Relaxed structures from a DFT study of interstitial N in Si3N4 (P63/m)

They can include metastable forms, forms that only their symmetry keeps from distorting, and reference structures, such as a clean host or a free molecule. Many lattices were held, and may come from another functional. Learned potentials proposed many of the starting structures, and made any amorphous part.

A supercell with the defect (49 N and 36 Si atoms, charge -1), relaxed in r2SCAN:
85
Lattice="3.8027 -6.5865 -5.8122 3.8027 6.5865 -5.8122 7.6055 0 5.8122" pbc="T T T"
N 9.971 -0.203 -9.451
Si 5.392 -1.501 -8.027
Si 9.977 -1.165 -8.005
N 5.259 0.232 -7.967
Si 7.445 2.736 -7.945
N 6.226 -1.964 -6.56
N 9.83 -0.23 -6.582
Si 7.818 -2.662 -6.535
Si 5.219 1.157 -6.513
Si 9.823 1.493 -6.535
N 6.61 2.196 -6.517
N 12.101 -0.247 -5.469
Si 12.874 -1.728 -5.164
N 5.159 -4.606 -5.083
Si 3.575 -3.884 -5.099
N 11.314 -2.415 -5.08
N 3.815 -2.168 -5.094
N 8.639 -2.169 -5.095
Si 5.407 -1.515 -5.096
Si 10.137 -1.137 -5.103
N 5.239 0.209 -5.075
N 9.002 1.982 -5.074
Si 7.415 2.676 -5.063
N 4.815 4.402 -5.096
N 7.601 4.393 -5.07
Si 6.212 5.432 -5.086
N 13.33 0.509 -4.929
Si 7.835 -2.678 -3.656
N 13.781 -2.005 -3.683
N 3.795 2.187 -3.651
Si 3.975 3.909 -3.659
Si 6.006 -5.058 -3.632
N 7.603 -4.4 -3.64
N 2.817 -4.234 -3.564
N 6.24 -1.97 -3.639
N 2.395 -0.216 -3.628
N 9.953 -0.216 -3.616
Si 5.186 1.16 -3.631
Si 9.833 1.506 -3.624
N 6.593 2.17 -3.625
N 11.418 2.206 -3.595
N 10.021 4.614 -3.634
Si 12.882 1.292 -3.525
N 5.201 -4.584 -2.17
Si 11.192 -3.896 -2.199
N 8.621 -2.2 -2.182
N 11.41 -2.175 -2.214
Si 5.421 -1.507 -2.181
Si 10.009 -1.166 -2.188
Si 2.426 -1.146 -2.17
N 5.19 0.204 -2.195
N 8.987 1.97 -2.175
Si 7.395 2.662 -2.168
N 4.79 4.381 -2.212
N 7.576 4.388 -2.165
Si 9.177 5.071 -2.171
N 3.829 -2.148 -2.125
N 10.375 -4.327 -0.766
N 6.582 2.076 -0.754
N 10.023 4.521 -0.756
Si 9.005 -5.483 -0.668
N 7.612 -4.423 -0.703
Si 7.826 -2.713 -0.727
N 6.249 -1.966 -0.726
N 2.381 -0.195 -0.72
N 9.998 -0.219 -0.733
Si 5.143 1.134 -0.737
Si 2.191 1.532 -0.725
Si 9.832 1.502 -0.734
N 3.786 2.199 -0.731
N 11.429 2.174 -0.717
Si 11.623 3.892 -0.736
N 8.621 -2.175 0.728
Si 5.394 -1.525 0.723
Si 10.027 -1.157 0.724
N 5.18 0.194 0.718
N 8.978 1.907 0.719
Si 7.351 2.513 0.722
Si 7.807 -2.66 2.182
Si 5.17 1.127 2.191
Si 9.815 1.504 2.18
N 6.588 2.092 2.191
N 8.624 -2.161 3.636
N 5.251 0.199 3.621
N 8.977 1.972 3.623

A supercell with the defect (49 N and 36 Si atoms, charge -1), relaxed in HSE06:
85
Lattice="3.8027 -6.5865 -5.8122 3.8027 6.5865 -5.8122 7.6055 0 5.8122" pbc="T T T"
N 9.975 -0.202 -9.453
Si 5.394 -1.501 -8.029
Si 9.978 -1.164 -8.006
N 5.255 0.232 -7.965
Si 7.444 2.736 -7.945
N 6.226 -1.964 -6.562
N 9.832 -0.229 -6.583
Si 7.821 -2.66 -6.533
Si 5.218 1.155 -6.511
Si 9.821 1.493 -6.534
N 6.609 2.194 -6.518
N 12.114 -0.256 -5.459
Si 12.875 -1.744 -5.167
N 5.159 -4.606 -5.082
Si 3.572 -3.887 -5.1
N 11.313 -2.418 -5.087
N 3.814 -2.171 -5.096
N 8.643 -2.165 -5.094
Si 5.406 -1.519 -5.097
Si 10.148 -1.132 -5.105
N 5.237 0.206 -5.073
N 9 1.982 -5.072
Si 7.413 2.676 -5.063
N 4.818 4.403 -5.096
N 7.602 4.393 -5.071
Si 6.215 5.434 -5.087
N 13.295 0.521 -4.929
Si 7.837 -2.676 -3.657
N 13.785 -2.003 -3.686
N 3.796 2.187 -3.651
Si 3.978 3.908 -3.659
Si 6.007 -5.056 -3.631
N 7.603 -4.398 -3.64
N 2.816 -4.237 -3.563
N 6.241 -1.972 -3.641
N 2.395 -0.215 -3.63
N 9.959 -0.213 -3.617
Si 5.185 1.159 -3.63
Si 9.831 1.509 -3.622
N 6.592 2.17 -3.625
N 11.413 2.213 -3.585
N 10.021 4.618 -3.635
Si 12.875 1.299 -3.518
N 5.2 -4.584 -2.169
Si 11.192 -3.896 -2.2
N 8.622 -2.199 -2.181
N 11.411 -2.175 -2.218
Si 5.422 -1.51 -2.182
Si 10.011 -1.165 -2.189
Si 2.429 -1.145 -2.171
N 5.19 0.203 -2.193
N 8.984 1.969 -2.173
Si 7.393 2.663 -2.168
N 4.79 4.383 -2.212
N 7.576 4.388 -2.166
Si 9.176 5.071 -2.171
N 3.83 -2.148 -2.125
N 10.376 -4.332 -0.768
N 6.578 2.076 -0.755
N 10.027 4.517 -0.76
Si 9.003 -5.481 -0.67
N 7.61 -4.425 -0.701
Si 7.827 -2.715 -0.726
N 6.25 -1.968 -0.727
N 2.384 -0.193 -0.722
N 9.999 -0.219 -0.734
Si 5.14 1.133 -0.736
Si 2.191 1.534 -0.725
Si 9.833 1.503 -0.734
N 3.786 2.201 -0.731
N 11.431 2.173 -0.715
Si 11.628 3.89 -0.737
N 8.622 -2.176 0.729
Si 5.394 -1.526 0.722
Si 10.028 -1.158 0.723
N 5.18 0.193 0.719
N 8.979 1.91 0.719
Si 7.349 2.51 0.72
Si 7.807 -2.656 2.184
Si 5.168 1.126 2.191
Si 9.816 1.505 2.181
N 6.587 2.092 2.191
N 8.627 -2.16 3.637
N 5.247 0.199 3.623
N 8.978 1.973 3.623

A supercell with the defect (49 N and 36 Si atoms, charge -1), relaxed in PBEsol:
85
Lattice="3.8027 -6.5865 -5.8122 3.8027 6.5865 -5.8122 7.6055 0 5.8122" pbc="T T T"
N 6.199 -2.041 -9.456
N 9.973 -0.184 -9.462
N 6.598 2.253 -9.397
Si 5.408 -1.555 -7.995
Si 9.972 -1.147 -8.018
Si 7.411 2.716 -7.959
N 5.24 0.187 -7.934
N 9.747 -0.204 -6.613
Si 7.861 -2.665 -6.522
N 6.251 -1.992 -6.535
Si 5.196 1.141 -6.499
Si 9.802 1.524 -6.549
N 6.592 2.182 -6.519
N 11.876 -0.165 -5.664
N 5.157 -4.599 -5.089
Si 3.559 -3.908 -5.093
N 3.81 -2.193 -5.079
N 8.698 -2.158 -5.093
Si 12.94 -1.554 -5.132
Si 5.414 -1.544 -5.084
Si 10.204 -1.084 -5.128
N 5.227 0.185 -5.064
N 8.993 1.999 -5.075
Si 7.397 2.678 -5.063
N 4.826 4.405 -5.09
N 7.6 4.395 -5.072
Si 6.22 5.443 -5.089
N 11.396 -2.345 -4.995
N 13.199 0.264 -4.895
N 7.611 -4.387 -3.656
Si 7.872 -2.666 -3.665
Si 6.01 -5.034 -3.639
N 6.26 -1.981 -3.633
N 2.401 -0.207 -3.628
N 9.998 -0.195 -3.613
Si 5.184 1.142 -3.623
Si 9.825 1.522 -3.625
N 3.802 2.172 -3.649
N 6.586 2.168 -3.619
N 11.429 2.19 -3.624
Si 3.993 3.89 -3.648
N 10.03 4.592 -3.631
Si 12.841 1.211 -3.509
N 5.189 -4.555 -2.187
Si 11.167 -3.921 -2.175
N 8.643 -2.179 -2.184
N 11.41 -2.203 -2.157
Si 5.422 -1.529 -2.182
Si 10.039 -1.153 -2.186
Si 2.431 -1.14 -2.173
N 5.206 0.191 -2.184
N 8.982 1.992 -2.174
Si 7.383 2.684 -2.162
N 4.822 4.356 -2.211
N 7.575 4.407 -2.158
Si 9.181 5.071 -2.172
N 3.818 -2.165 -2.146
Si 8.927 -5.498 -0.724
N 7.595 -4.38 -0.743
N 10.344 -4.408 -0.731
Si 7.835 -2.682 -0.738
N 6.25 -1.965 -0.724
N 2.388 -0.188 -0.725
N 10.015 -0.205 -0.73
Si 5.162 1.135 -0.734
Si 2.201 1.543 -0.726
Si 9.822 1.518 -0.728
N 6.582 2.125 -0.729
N 3.801 2.197 -0.729
N 11.421 2.186 -0.723
Si 11.626 3.907 -0.73
N 10.04 4.589 -0.742
N 8.635 -2.171 0.724
Si 5.4 -1.537 0.727
Si 10.04 -1.147 0.726
N 5.191 0.184 0.71
N 8.973 1.911 0.724
Si 7.374 2.582 0.745
Si 7.826 -2.671 2.177
Si 5.171 1.133 2.162
Si 9.81 1.518 2.183
N 6.579 2.116 2.193
N 8.639 -2.174 3.632
N 5.252 0.199 3.577
N 8.965 1.969 3.632

A supercell with the defect (49 N and 36 Si atoms, charge -1), relaxed in RPBE:
85
Lattice="3.8027 -6.5865 -5.8122 3.8027 6.5865 -5.8122 7.6055 0 5.8122" pbc="T T T"
N 6.194 -2.039 -9.458
N 9.967 -0.187 -9.459
Si 5.407 -1.551 -7.997
Si 9.97 -1.15 -8.015
Si 7.415 2.719 -7.957
N 5.247 0.191 -7.94
N 9.744 -0.208 -6.607
Si 7.854 -2.666 -6.523
N 6.249 -1.987 -6.536
Si 5.2 1.143 -6.502
Si 9.804 1.521 -6.548
N 6.597 2.18 -6.519
N 11.888 -0.166 -5.653
N 5.155 -4.604 -5.088
Si 3.562 -3.903 -5.094
N 3.811 -2.188 -5.079
N 8.687 -2.16 -5.093
Si 12.934 -1.552 -5.135
Si 5.414 -1.539 -5.085
Si 10.189 -1.093 -5.123
N 5.233 0.19 -5.066
N 8.995 1.997 -5.075
Si 7.4 2.677 -5.063
N 4.82 4.408 -5.089
N 7.599 4.395 -5.071
Si 6.216 5.442 -5.088
N 11.389 -2.349 -5.001
N 13.247 0.274 -4.9
N 7.61 -4.389 -3.654
Si 7.866 -2.668 -3.663
Si 6.008 -5.038 -3.638
N 2.799 -4.322 -3.583
N 6.259 -1.976 -3.634
N 2.396 -0.208 -3.627
N 9.983 -0.199 -3.613
Si 5.186 1.145 -3.625
Si 9.826 1.518 -3.626
N 3.801 2.173 -3.649
N 6.59 2.166 -3.62
N 11.433 2.185 -3.627
Si 3.987 3.893 -3.649
N 10.031 4.592 -3.632
Si 12.853 1.213 -3.516
N 5.189 -4.559 -2.186
Si 11.169 -3.919 -2.176
N 8.637 -2.178 -2.184
N 11.408 -2.2 -2.161
Si 5.423 -1.524 -2.181
Si 10.033 -1.154 -2.185
Si 2.427 -1.141 -2.172
N 5.209 0.194 -2.185
N 8.984 1.989 -2.175
Si 7.386 2.681 -2.162
N 4.815 4.36 -2.211
N 7.575 4.406 -2.159
Si 9.183 5.071 -2.173
N 3.819 -2.162 -2.144
Si 8.938 -5.498 -0.718
N 7.598 -4.383 -0.743
N 10.348 -4.4 -0.732
Si 7.833 -2.684 -0.737
N 6.252 -1.961 -0.724
N 2.38 -0.191 -0.724
N 10.009 -0.206 -0.73
Si 5.163 1.136 -0.734
Si 2.198 1.539 -0.726
Si 9.822 1.516 -0.729
N 6.585 2.119 -0.731
N 3.799 2.196 -0.729
N 11.423 2.185 -0.724
Si 11.623 3.907 -0.73
N 10.037 4.585 -0.742
N 8.631 -2.169 0.724
Si 5.4 -1.535 0.727
Si 10.036 -1.147 0.726
N 5.194 0.185 0.711
N 8.972 1.905 0.723
Si 7.375 2.577 0.743
Si 7.825 -2.673 2.176
Si 5.173 1.133 2.165
Si 9.809 1.515 2.183
N 6.582 2.113 2.193
N 8.634 -2.172 3.632
N 5.262 0.199 3.581
N 8.963 1.965 3.632
